Relaxed structures from a DFT study of a Ge dangling bond (backed by two Si and one Ge) near the interface of SiO2 on relaxed Si0.25Ge0.75(001)

They can include metastable forms and reference structures, such as a clean host or a free molecule. Learned potentials proposed many of the starting structures, and made any amorphous part.

A periodic cell (Ge140H7O144Si132, charge +1), relaxed in HSE06:
423
Lattice="11.2212 11.2212 0 -11.2212 11.2212 0 0.0683 0.5976 30.4881" pbc="T T T"
O -0.642 5.567 0.113
O -0.648 16.797 0.115
O -0.079 0.309 0.367
O -0.078 11.529 0.371
Ge 1.674 7.418 0.488
O -5.834 9.292 0.466
O 5.39 9.29 0.464
O -7.628 11.112 0.459
O 3.593 11.107 0.466
Ge -4.537 12.391 0.499
Ge 6.682 12.391 0.499
Ge 1.675 18.64 0.488
Si 4.802 4.821 0.726
Si -4.53 6.377 0.743
Si 4.802 16.043 0.726
Si -4.529 17.597 0.743
Si 0.977 1.478 0.806
Si -1.132 10.366 0.833
Si 10.089 10.366 0.827
Si 0.98 12.696 0.808
Si -1.578 4.496 0.894
Si -1.576 15.72 0.897
Si -5.33 8.368 1.724
Si 5.891 8.367 1.724
Si -8.454 11.595 1.818
Si 2.767 11.593 1.825
Ge 2.908 5.81 1.873
Ge -5.545 14.152 1.928
Ge 5.676 14.152 1.929
Ge 2.909 17.032 1.874
Ge 0.105 8.636 1.964
Ge -2.873 11.41 2.032
Ge 8.348 11.408 2.028
Ge 0.104 19.859 1.962
Ge -0.159 3.035 2.103
Ge -0.154 14.258 2.101
Ge -2.896 5.75 2.331
Ge -2.896 16.971 2.333
Ge 1.462 4.4 3.332
Ge -6.928 7.27 3.28
Ge 4.293 7.269 3.279
Ge -4.157 9.817 3.323
Ge 7.064 9.816 3.322
Ge -9.634 10.023 3.311
Ge 1.587 10.021 3.315
Ge -7.05 12.832 3.327
Ge 4.173 12.832 3.33
Ge 1.464 15.622 3.333
Ge -1.356 7.275 3.427
Ge -1.356 18.498 3.427
Ge -1.511 1.603 3.509
Ge -1.508 12.827 3.509
Ge -4.201 15.409 3.584
Ge 7.022 15.41 3.584
Ge 0.044 0.142 4.735
Si -8.305 8.624 4.75
Ge -5.627 11.309 4.678
Ge 5.596 11.309 4.68
Ge 0.043 11.363 4.736
Si 2.833 3.008 4.762
Ge -5.646 5.755 4.777
Ge 0.037 5.782 4.775
Ge 5.574 5.754 4.777
Si -2.739 8.612 4.834
Si 2.917 8.622 4.752
Si 8.483 8.613 4.835
Si 2.834 14.23 4.764
Ge 0.037 17.005 4.774
Si -2.778 2.94 4.99
Si -2.778 14.162 4.99
Ge 1.44 1.594 6.131
Ge -4.156 7.165 6.144
Ge 1.477 7.221 6.123
Si -6.984 9.977 6.148
Si 4.238 9.977 6.149
Ge 1.44 12.815 6.132
Ge -4.157 18.387 6.143
Ge 1.478 18.445 6.122
Si -1.355 4.38 6.199
Si 4.183 4.371 6.163
Si -1.354 9.986 6.162
Si 9.868 9.988 6.162
Ge -4.221 12.706 6.184
Ge 7 12.707 6.186
Si -1.355 15.603 6.197
Si 4.185 15.594 6.164
Ge -5.584 8.598 7.536
Ge 5.637 8.597 7.537
Ge -8.367 11.379 7.543
Ge 2.854 11.378 7.544
Ge -5.629 14.186 7.544
Ge 5.595 14.189 7.546
Ge 0.037 2.984 7.57
Ge -2.757 5.763 7.577
Ge 2.829 5.771 7.562
Ge 0.03 8.597 7.558
Ge -2.75 11.343 7.575
Ge 8.475 11.346 7.577
Ge 0.034 14.206 7.566
Ge -2.756 16.985 7.576
Ge 2.831 16.997 7.561
Ge 0.033 19.823 7.557
Ge -1.378 1.582 8.99
Ge 1.449 4.36 9.004
Ge -6.993 7.202 8.971
Ge -1.388 7.199 9.001
Ge 4.225 7.202 8.97
Ge -4.158 9.95 8.992
Ge -9.759 9.974 8.996
Ge 1.462 9.969 8.994
Ge 7.063 9.953 8.991
Ge -7.014 12.808 9.006
Ge -1.377 12.799 8.984
Ge 4.209 12.807 9.003
Ge -4.166 15.552 8.977
Ge 1.449 15.581 8.996
Ge 7.057 15.553 8.982
Ge -1.388 18.425 8.998
Si -2.746 2.972 10.387
Ge 0 5.742 10.397
Si -8.357 8.589 10.391
Si -2.786 8.584 10.397
Si 2.86 8.583 10.393
Ge -5.576 11.381 10.392
Ge 0.029 11.374 10.403
Ge 5.649 11.384 10.393
Si -8.371 14.216 10.408
Si -2.75 14.187 10.378
Si 2.85 14.22 10.4
Ge -5.606 16.976 10.367
Ge 0.004 16.969 10.389
Ge 5.617 16.98 10.371
Si -2.781 19.813 10.396
Ge 0.036 22.605 10.409
Si -6.975 9.968 11.748
Si -1.404 9.957 11.729
Si 4.247 9.966 11.739
Si -1.412 21.197 11.731
Si -1.395 4.334 11.774
Ge -4.19 7.179 11.772
Ge 1.455 7.153 11.755
Ge -9.759 12.838 11.805
Ge -4.132 12.816 11.785
Ge 1.471 12.822 11.784
Ge 7.086 12.823 11.786
Si -7.001 15.601 11.765
Si -1.393 15.552 11.754
Si 4.221 15.592 11.76
Ge -4.199 18.412 11.762
Ge 1.459 18.378 11.751
Ge -2.793 5.723 13.146
Ge -0.036 8.542 13.086
Ge -8.302 11.391 13.147
Ge 2.917 11.381 13.142
Ge -2.792 16.941 13.124
Ge -0.017 19.79 13.074
Ge 0.02 3.017 13.224
Ge 2.826 5.715 13.207
Ge -5.635 8.578 13.187
Ge 5.585 8.583 13.188
Ge -2.737 11.348 13.173
Ge 8.493 11.375 13.182
Ge 0.02 14.229 13.191
Ge -5.566 14.266 13.159
Ge 5.663 14.283 13.159
Ge 2.84 16.947 13.201
Ge 1.406 9.951 14.408
Ge 1.405 21.193 14.423
Ge -1.41 18.346 14.512
Ge -1.381 7.09 14.551
Ge 4.125 7.206 14.628
Ge -4.127 9.91 14.58
Ge 7.09 9.93 14.568
Ge -6.878 12.829 14.588
Ge -1.34 12.787 14.602
Ge 4.347 12.823 14.564
Ge 9.842 12.83 14.64
Ge 4.14 18.421 14.641
Ge 1.449 4.347 14.733
Ge 1.471 15.53 14.692
Ge -4.226 15.714 14.671
Ge 7.005 15.683 14.684
Si -2.709 8.519 15.936
Si 2.655 8.605 15.932
Ge 0.108 11.329 15.945
Si -2.811 14.165 15.938
Si -2.714 19.764 15.932
Si 2.669 19.835 15.926
Ge 0.098 22.58 15.948
Ge -5.455 11.36 15.994
Ge 5.762 11.373 15.992
Si -8.327 14.102 16.046
Si 2.908 14.089 16.038
Si 8.429 14.246 15.998
Ge 0.01 5.817 16.141
Ge 5.551 5.942 16.143
Ge 0.073 17.085 16.08
Ge 5.571 17.149 16.142
Ge -7.444 10.387 17.042
Ge 3.778 10.38 17.03
Si -0.911 9.512 17.106
Si -9.166 12.096 17.127
Si 2.057 12.09 17.118
Si -0.911 20.755 17.106
Si 0.821 7.834 17.264
Si 7.211 12.78 17.343
Ge -1.54 15.693 17.275
Si 0.835 19.092 17.267
Si -4.159 7.387 17.433
Si 7.038 7.422 17.417
Si -4.013 12.762 17.366
Si -6.955 15.528 17.387
Si 4.271 15.523 17.375
Ge -1.313 4.205 17.503
H -0.291 3.161 17.979
O 8.409 12.137 18.296
O -2.793 12.158 18.311
O -3.468 6.273 18.38
O -3.484 17.521 18.374
O 3.306 5.087 18.505
O -4.725 8.546 18.462
O 6.489 8.566 18.464
H -7.245 10.027 18.51
H 3.971 10.036 18.504
Si -5.679 13.901 18.545
Si 5.543 13.895 18.54
O 3.277 16.293 18.474
O -1.327 9.966 18.635
O -1.344 21.177 18.638
O -9.357 12.042 18.783
O 1.856 12.05 18.773
O 1.01 7.717 18.911
O 1.014 18.921 18.909
O -6.864 12.845 18.962
O 4.353 12.845 18.966
Si -2.339 5.504 19.238
Si -2.374 16.778 19.27
Si -2.206 11.093 19.386
Si 9.005 11.097 19.382
O 0.869 16.426 19.611
O 0.902 5.238 19.655
Si -8.294 12.824 19.72
Si 2.923 12.818 19.72
Si 2.373 15.853 19.743
O 2.279 3.059 19.845
Si 2.388 4.639 19.765
O -1.276 6.607 19.787
O -1.276 17.837 19.791
O 2.275 14.274 19.864
O -5.002 14.4 19.926
O 6.222 14.402 19.916
Si 0.324 6.715 19.983
Si -4.564 9.163 19.954
Si 6.65 9.174 19.961
O -3.511 10.382 20.029
O 7.707 10.386 20.045
Si 0.332 17.914 19.975
O -3.08 4.835 20.519
O -6.006 9.703 20.484
O 5.205 9.701 20.491
O -1.248 11.841 20.475
O 9.973 11.842 20.464
O -3.079 16.047 20.516
O -4.076 8.018 21.003
O 7.141 8.016 20.998
Si -4.526 15.479 21.006
Si 6.698 15.489 20.991
O 5.563 16.637 21.042
O 2.963 16.394 21.128
O -5.637 16.645 21.061
O 2.995 5.13 21.164
O -8.024 12.241 21.183
O 3.183 12.219 21.178
O 3.979 7.518 21.27
O 3.986 18.752 21.277
O 0.668 7.163 21.488
O 0.677 18.34 21.481
Si 4.225 5.987 21.718
Si -6.791 9.014 21.733
Si 4.419 9.001 21.734
Si 4.213 17.213 21.701
Si 10.572 11.481 21.938
Si -0.657 11.475 21.952
O 3.127 9.837 22.195
O -8.083 9.853 22.189
O -1.163 9.964 22.177
O -10.26 11.48 22.171
O 0.952 11.465 22.186
O -1.138 21.185 22.163
Si -8.655 11.365 22.373
Si 2.559 11.351 22.377
O -4.362 14.711 22.395
O 6.84 14.719 22.386
Si -4.287 8.004 22.613
Si 6.935 8.011 22.611
O -5.672 8.818 22.914
O 5.537 8.798 22.913
O -1.309 12.473 23.032
O 9.913 12.47 23.021
Si 0.507 6.913 23.073
Si 0.502 18.112 23.07
O -4.351 6.492 23.159
O -4.311 17.72 23.161
O 4.22 5.842 23.323
O 4.189 17.045 23.304
O -0.203 5.499 23.381
O -3.064 8.671 23.373
O 8.143 8.721 23.356
O -0.197 16.695 23.389
Si -1.552 9.15 23.503
Si -1.55 20.376 23.485
O -0.459 8.012 23.726
O -0.492 19.202 23.689
O 1.932 6.998 23.809
O -8.118 11.882 23.808
O 3.102 11.872 23.807
O 1.917 18.224 23.819
Si -4.644 14.273 23.921
Si 6.571 14.275 23.908
O 5.208 13.434 24.055
O -6.018 13.451 24.062
O 7.736 13.254 24.347
O -1.327 3.455 24.366
O -3.494 13.236 24.36
Si -1.885 13.178 24.364
Si 9.343 13.184 24.351
O -1.357 14.678 24.376
Si 3.208 6.308 24.501
Si 3.201 17.528 24.494
Si -1.083 5.002 24.642
Si -4.059 5.926 24.654
Si -1.082 16.217 24.655
Si -4.044 17.155 24.661
O -2.46 5.827 24.814
O -1.562 10.077 24.786
O 6.549 15.648 24.786
O -4.651 15.652 24.788
O -2.446 17.062 24.836
O -1.527 21.284 24.779
Si -7.131 12.607 24.872
Si 4.09 12.603 24.868
O 2.803 5.012 25.353
O 2.8 16.24 25.36
O 3.94 18.61 25.43
O 3.933 7.388 25.451
O -4.694 6.991 25.708
O 6.526 6.997 25.704
O -1.409 12.438 25.72
O 9.809 12.434 25.706
O -8.016 13.667 25.695
O 3.204 13.671 25.68
O -6.459 11.582 25.946
O 4.755 11.582 25.95
O -0.258 5.177 26.009
Si -0.999 10.905 26.009
Si 10.233 10.908 26.001
O -0.248 16.38 26.018
O 0.613 10.769 26.115
O 0.624 22.006 26.114
Si 3.227 3.88 26.412
Si -6.03 7.595 26.434
Si 5.194 7.598 26.442
Si 3.224 15.099 26.41
O -6 9.16 26.861
O 5.223 9.163 26.866
O -6.561 15.42 27.078
O 4.655 15.412 27.082
Si -6.707 10.585 27.215
Si 4.509 10.584 27.217
O -1.642 10.295 27.361
O 9.588 10.296 27.352
O -8.312 10.441 27.375
O 2.903 10.431 27.372
Si -9.793 11.033 27.501
Si 1.422 11.022 27.499
O 2.193 3.846 27.625
Si -0.492 5.088 27.594
O 2.187 15.057 27.62
Si -0.487 16.3 27.604
O 5.02 6.717 27.787
O -9.892 12.605 27.808
O 1.324 12.595 27.8
O 5.006 17.936 27.778
O -1.993 5.589 27.956
O -1.989 16.805 27.96
O -0.276 3.564 28.137
O -0.276 14.777 28.151
Si -5.976 16.392 28.221
Si 5.239 16.392 28.219
O 0.581 6.096 28.279
O -4.417 15.984 28.346
O 6.8 15.989 28.343
O 0.585 17.31 28.287
Si 1.177 2.871 28.384
Si 1.177 14.081 28.385
Si -0.92 9.751 28.7
O 0.637 10.228 28.671
O -6.176 11.159 28.654
O 5.035 11.16 28.657
Si -0.914 20.974 28.692
O 0.642 21.454 28.669
O -0.877 8.155 28.873
O -0.868 19.378 28.863
Si -3.151 5.439 29.07
Si -3.147 16.656 29.073
Si 0.179 7.082 29.503
Si 0.181 18.304 29.503
O -3.688 6.833 29.746
H -3.781 13.545 29.745
H 7.436 13.545 29.744
O -6.695 16.205 29.656
O 4.525 16.209 29.656
O -3.685 18.052 29.747
O 1.553 2.838 29.946
O -1.72 10.386 29.942
O 9.504 10.385 29.935
O 1.564 14.045 29.944
O -2.551 4.484 30.254
Si -6.111 11.33 30.289
Si 5.107 11.329 30.291
O -2.547 15.703 30.258
H 2.75 9.034 30.442
H 2.75 20.255 30.441

A periodic cell (Ge140H7O144Si132, net moment 1 μB), relaxed in HSE06:
423
Lattice="11.2212 11.2212 0 -11.2212 11.2212 0 0.0683 0.5976 30.4881" pbc="T T T"
O -0.65 5.572 0.111
O -0.65 16.795 0.111
O -0.079 0.311 0.364
O -0.08 11.53 0.366
Ge 1.673 7.418 0.489
O -5.833 9.291 0.463
O 5.387 9.29 0.462
O -7.629 11.11 0.458
O 3.591 11.108 0.461
Ge -4.538 12.392 0.5
Ge 6.681 12.391 0.499
Ge 1.674 18.639 0.489
Si 4.801 4.821 0.726
Si -4.531 6.377 0.743
Si 4.801 16.042 0.726
Si -4.53 17.598 0.743
Si 0.979 1.478 0.805
Si -1.132 10.366 0.831
Si 10.09 10.367 0.827
Si 0.978 12.697 0.805
Si -1.579 4.497 0.896
Si -1.578 15.719 0.896
Si -5.332 8.368 1.724
Si 5.89 8.368 1.724
Si -8.454 11.594 1.82
Si 2.766 11.593 1.822
Ge 2.908 5.81 1.874
Ge -5.547 14.152 1.929
Ge 5.673 14.152 1.929
Ge 2.908 17.031 1.875
Ge 0.103 8.638 1.964
Ge -2.874 11.409 2.031
Ge 8.348 11.408 2.028
Ge 0.103 19.86 1.963
Ge -0.157 3.037 2.102
Ge -0.156 14.258 2.101
Ge -2.898 5.749 2.332
Ge -2.897 16.971 2.333
Ge 1.462 4.401 3.334
Ge -6.928 7.27 3.281
Ge 4.293 7.27 3.28
Ge -4.159 9.816 3.324
Ge 7.062 9.816 3.322
Ge -9.635 10.023 3.313
Ge 1.586 10.022 3.315
Ge -7.051 12.831 3.328
Ge 4.17 12.831 3.329
Ge 1.462 15.622 3.334
Ge -1.358 7.276 3.428
Ge -1.357 18.497 3.428
Ge -1.511 1.604 3.509
Ge -1.51 12.826 3.51
Ge -4.202 15.41 3.585
Ge 7.018 15.409 3.584
Ge 0.042 0.142 4.737
Ge -5.627 11.309 4.681
Ge 5.594 11.309 4.681
Ge 0.042 11.363 4.738
Si 2.832 3.008 4.764
Ge -5.648 5.754 4.78
Ge 0.036 5.784 4.776
Ge 5.573 5.754 4.78
Si -8.307 8.623 4.751
Si -2.741 8.612 4.836
Si 2.915 8.623 4.752
Si 8.481 8.612 4.835
Si 2.832 14.229 4.765
Ge 0.036 17.005 4.777
Si -2.78 2.939 4.99
Si -2.78 14.161 4.99
Ge 1.438 1.594 6.134
Ge -4.158 7.165 6.146
Ge 1.477 7.223 6.126
Si -6.985 9.977 6.149
Si 4.236 9.977 6.149
Ge 1.439 12.815 6.135
Ge -4.158 18.387 6.146
Ge 1.476 18.444 6.126
Si -1.358 4.381 6.197
Si 4.182 4.372 6.165
Si -1.356 9.986 6.164
Si 9.866 9.986 6.164
Ge -4.222 12.706 6.188
Ge 6.999 12.706 6.188
Si -1.357 15.603 6.199
Si 4.183 15.593 6.166
Ge -5.587 8.597 7.538
Ge 5.634 8.598 7.539
Ge -8.369 11.378 7.545
Ge 2.853 11.378 7.546
Ge -5.629 14.188 7.549
Ge 5.592 14.188 7.549
Ge 0.031 2.986 7.568
Ge -2.757 5.762 7.58
Ge 2.828 5.773 7.564
Ge 0.03 8.599 7.561
Ge -2.749 11.344 7.579
Ge 8.472 11.344 7.579
Ge 0.032 14.206 7.57
Ge -2.757 16.984 7.58
Ge 2.828 16.994 7.564
Ge 0.03 19.821 7.561
Ge -1.38 1.581 8.99
Ge 1.444 4.36 9.001
Ge -6.996 7.201 8.973
Ge -1.389 7.2 9.004
Ge 4.226 7.201 8.974
Ge -9.762 9.973 8.999
Ge -4.16 9.95 8.994
Ge 1.46 9.973 9
Ge 7.061 9.95 8.995
Ge -7.016 12.807 9.008
Ge -1.379 12.801 8.991
Ge 4.207 12.807 9.009
Ge -4.166 15.552 8.984
Ge 1.445 15.581 9.003
Ge 7.056 15.552 8.985
Ge -1.389 18.422 9.004
Ge 0 5.743 10.4
Si -2.787 8.587 10.399
Si 2.86 8.585 10.396
Ge -5.575 11.382 10.395
Ge 0.03 11.38 10.411
Ge 5.647 11.382 10.397
Si -8.378 14.217 10.404
Si -2.749 14.19 10.388
Si 2.846 14.217 10.405
Si 8.472 14.189 10.389
Ge -5.606 16.979 10.373
Ge 0 16.965 10.4
Ge 5.615 16.979 10.373
Si -2.787 19.809 10.4
Si 2.859 19.807 10.394
Ge 0.03 22.604 10.409
Si -6.977 9.966 11.746
Si -1.41 9.965 11.733
Si 4.246 9.966 11.746
Si -1.41 21.191 11.731
Si -1.396 4.332 11.773
Ge -4.192 7.182 11.773
Ge 1.455 7.155 11.759
Ge -9.761 12.835 11.801
Ge -4.137 12.819 11.79
Ge 1.462 12.834 11.801
Ge 7.085 12.818 11.793
Si -7.006 15.595 11.76
Si -1.395 15.553 11.773
Si 4.217 15.594 11.762
Ge -4.192 18.402 11.774
Ge 1.456 18.377 11.757
Ge -2.795 5.723 13.145
Ge -0.037 8.548 13.085
Ge -8.307 11.387 13.145
Ge 2.914 11.385 13.146
Ge -2.793 16.942 13.147
Ge -0.036 19.775 13.079
Ge 0.019 3.013 13.222
Ge 2.831 5.716 13.207
Ge -5.636 8.579 13.189
Ge 5.586 8.578 13.19
Ge -2.731 11.363 13.181
Ge 8.491 11.362 13.185
Ge 0.021 14.235 13.22
Ge -5.566 14.28 13.155
Ge 5.657 14.28 13.16
Ge 2.832 16.938 13.206
Ge 1.4 9.958 14.413
Ge 1.4 21.182 14.413
Ge -1.383 7.093 14.547
Ge -1.382 18.319 14.542
Ge 4.134 7.199 14.636
Ge -4.128 9.918 14.575
Ge 7.095 9.914 14.58
Ge -6.878 12.829 14.572
Ge -1.373 12.817 14.632
Ge 4.343 12.827 14.574
Ge 9.844 12.82 14.638
Ge 4.133 18.422 14.636
Ge 1.452 4.344 14.728
Ge 1.453 15.565 14.726
Ge -4.219 15.68 14.682
Ge 7.002 15.681 14.681
Si -2.71 8.524 15.932
Si 2.656 8.604 15.925
Ge 0.097 11.345 15.942
Si -2.708 19.74 15.939
Si 2.658 19.829 15.925
Ge 0.098 22.567 15.944
Ge -5.456 11.371 15.988
Ge 5.763 11.367 15.99
Si -8.323 14.098 16.038
Si 2.896 14.096 16.037
Si -2.785 14.231 15.989
Si 8.429 14.241 15.989
Ge 0.013 5.818 16.131
Ge 5.57 5.931 16.14
Ge 0.02 17.044 16.13
Ge 5.566 17.149 16.137
Ge -7.444 10.384 17.027
Ge 3.773 10.382 17.027
Si -0.907 9.517 17.101
Si -9.166 12.093 17.116
Si 2.051 12.093 17.116
Si -0.907 20.739 17.104
Si 0.822 7.835 17.257
Si -4.004 12.776 17.344
Si 7.213 12.777 17.34
Si 0.826 19.06 17.258
Si -4.157 7.385 17.426
Si 7.054 7.397 17.438
Si -6.948 15.524 17.376
Si 4.271 15.521 17.376
Ge -1.31 4.204 17.488
Ge -1.325 15.455 17.465
H -0.29 3.161 17.967
O -2.809 12.135 18.301
O 8.414 12.143 18.295
O -3.466 6.271 18.376
O -3.511 17.52 18.433
O 3.304 5.077 18.494
O -4.722 8.542 18.46
O 6.49 8.572 18.454
H -7.246 10.03 18.497
H 3.968 10.029 18.499
Si -5.673 13.897 18.534
Si 5.545 13.893 18.535
O 3.299 16.295 18.492
O -1.327 9.958 18.634
O -1.333 21.181 18.636
O -9.357 12.048 18.774
O 1.859 12.044 18.774
O 1.011 7.709 18.906
O 1.015 18.926 18.906
O -6.86 12.841 18.957
O 4.357 12.839 18.959
Si -2.335 5.497 19.225
Si -2.35 16.734 19.229
Si -2.209 11.088 19.377
Si 9.01 11.096 19.375
O 0.896 16.441 19.644
O 0.905 5.228 19.652
Si -8.288 12.82 19.713
Si 2.927 12.817 19.713
Si 2.394 4.635 19.759
O -1.273 6.597 19.783
Si 2.387 15.852 19.755
O -1.275 17.824 19.78
O 2.289 3.055 19.863
Si 6.655 9.175 19.95
O 2.283 14.272 19.859
O -5.009 14.402 19.92
O 6.211 14.398 19.92
Si 0.326 6.705 19.974
Si -4.561 9.157 19.951
O -3.504 10.37 20.038
O 7.712 10.388 20.039
Si 0.325 17.921 19.971
O -3.072 4.82 20.507
O -6.004 9.694 20.484
O 5.212 9.708 20.488
O -1.249 11.836 20.468
O 9.974 11.842 20.464
O -3.061 16.032 20.513
O -4.076 8.009 21.001
O 7.142 8.026 20.998
Si -4.509 15.482 20.988
Si 6.707 15.482 20.986
O 2.989 16.363 21.149
O -5.626 16.647 21.058
O 5.585 16.643 21.053
O 3 5.143 21.153
O -8.02 12.224 21.172
O 3.191 12.221 21.173
O 3.992 7.523 21.273
O 3.985 18.741 21.276
O 0.667 7.153 21.483
O 0.669 18.363 21.479
Si 4.237 5.988 21.708
Si -6.79 9.004 21.73
Si 4.429 9.008 21.731
Si 4.227 17.205 21.707
Si -0.652 11.476 21.941
Si 10.575 11.479 21.935
O -8.081 9.843 22.192
O 3.133 9.84 22.194
O -1.149 9.963 22.174
O -10.257 11.474 22.172
O 0.957 11.47 22.179
O -1.139 21.186 22.167
Si -8.651 11.356 22.366
Si 2.564 11.354 22.369
O -4.365 14.711 22.385
O 6.854 14.715 22.384
Si -4.283 8.002 22.609
Si 6.938 8.016 22.607
O -5.674 8.806 22.913
O 5.545 8.812 22.915
O -1.306 12.471 23.025
O 9.923 12.471 23.023
Si 0.507 6.906 23.067
Si 0.505 18.122 23.064
O -4.331 6.492 23.163
O -4.321 17.726 23.161
O 4.219 5.839 23.316
O 4.209 17.052 23.314
O -0.199 5.491 23.384
O -3.067 8.686 23.366
O 8.151 8.709 23.362
O -0.196 16.705 23.385
Si -1.549 9.15 23.495
Si -1.546 20.375 23.488
O -0.467 8.001 23.718
O -0.477 19.213 23.706
O 1.929 6.997 23.809
O -8.114 11.877 23.802
O 3.104 11.876 23.802
O 1.925 18.222 23.81
Si -4.643 14.277 23.907
Si 6.579 14.272 23.905
O -6.011 13.446 24.058
O 5.212 13.438 24.055
O 7.738 13.243 24.346
Si 9.346 13.181 24.349
O -1.337 3.457 24.369
O -3.488 13.246 24.355
Si -1.879 13.181 24.354
O -1.34 14.677 24.372
Si 3.209 6.308 24.492
Si 3.205 17.529 24.492
Si -1.081 5.001 24.645
Si -1.08 16.221 24.647
Si -4.051 5.925 24.657
Si -4.047 17.154 24.654
O -2.452 5.832 24.828
O -1.553 10.068 24.786
O 6.563 15.644 24.785
O -4.657 15.653 24.781
O -2.45 17.056 24.828
O -1.535 21.29 24.779
Si -7.127 12.605 24.864
Si 4.093 12.604 24.863
O 2.807 5.012 25.35
O 3.934 7.388 25.444
O 2.802 16.239 25.356
O 3.935 18.61 25.438
O -4.695 6.987 25.709
O 6.527 6.993 25.707
O -1.408 12.437 25.711
O 9.815 12.438 25.708
O -8.013 13.666 25.687
O 3.209 13.67 25.681
O -6.459 11.581 25.944
O 4.758 11.582 25.945
O -0.252 5.169 26.012
Si -0.996 10.906 26.003
Si 10.233 10.909 26
O -0.251 16.388 26.014
O 0.617 10.772 26.113
O 0.624 22.002 26.113
Si 3.228 3.878 26.406
Si -6.03 7.595 26.436
Si 5.193 7.596 26.437
Si 3.227 15.1 26.406
O -5.997 9.161 26.861
O 5.222 9.161 26.863
O -6.562 15.417 27.078
O 4.657 15.417 27.079
Si -6.706 10.585 27.213
Si 4.511 10.584 27.213
O -1.638 10.299 27.358
O 9.589 10.298 27.353
O -8.311 10.437 27.373
O 2.906 10.434 27.37
Si -9.791 11.029 27.499
Si 1.425 11.026 27.496
O 2.192 3.842 27.617
Si -0.49 5.084 27.597
O 2.191 15.059 27.618
Si -0.489 16.304 27.598
O 5.015 6.716 27.783
O -9.891 12.602 27.804
O 1.326 12.599 27.798
O 5.009 17.938 27.783
O -1.991 5.585 27.957
O -1.99 16.806 27.958
O -0.274 3.56 28.142
O -0.275 14.78 28.143
Si -5.979 16.392 28.219
Si 5.24 16.393 28.219
O 0.583 6.093 28.283
O -4.418 15.986 28.344
O 6.801 15.989 28.344
O 0.584 17.312 28.284
Si 1.18 2.868 28.383
Si 1.178 14.085 28.381
Si -0.917 9.753 28.696
O 0.64 10.231 28.669
O -6.177 11.159 28.652
O 5.038 11.159 28.653
Si -0.913 20.974 28.692
O 0.644 21.453 28.668
O -0.872 8.157 28.865
O -0.869 19.378 28.862
Si -3.149 5.438 29.071
Si -3.148 16.658 29.072
Si 0.179 7.083 29.503
Si 0.181 18.304 29.502
O -3.687 6.833 29.746
H -3.784 13.544 29.743
H 7.433 13.543 29.741
O -6.696 16.206 29.655
O 4.524 16.207 29.655
O -3.686 18.053 29.746
O 1.56 2.834 29.944
O -1.719 10.385 29.939
O 9.505 10.386 29.934
O 1.56 14.048 29.942
O -2.551 4.483 30.255
Si -6.112 11.33 30.289
Si 5.107 11.329 30.289
O -2.549 15.703 30.256
H 2.747 9.032 30.439
H 2.749 20.253 30.44
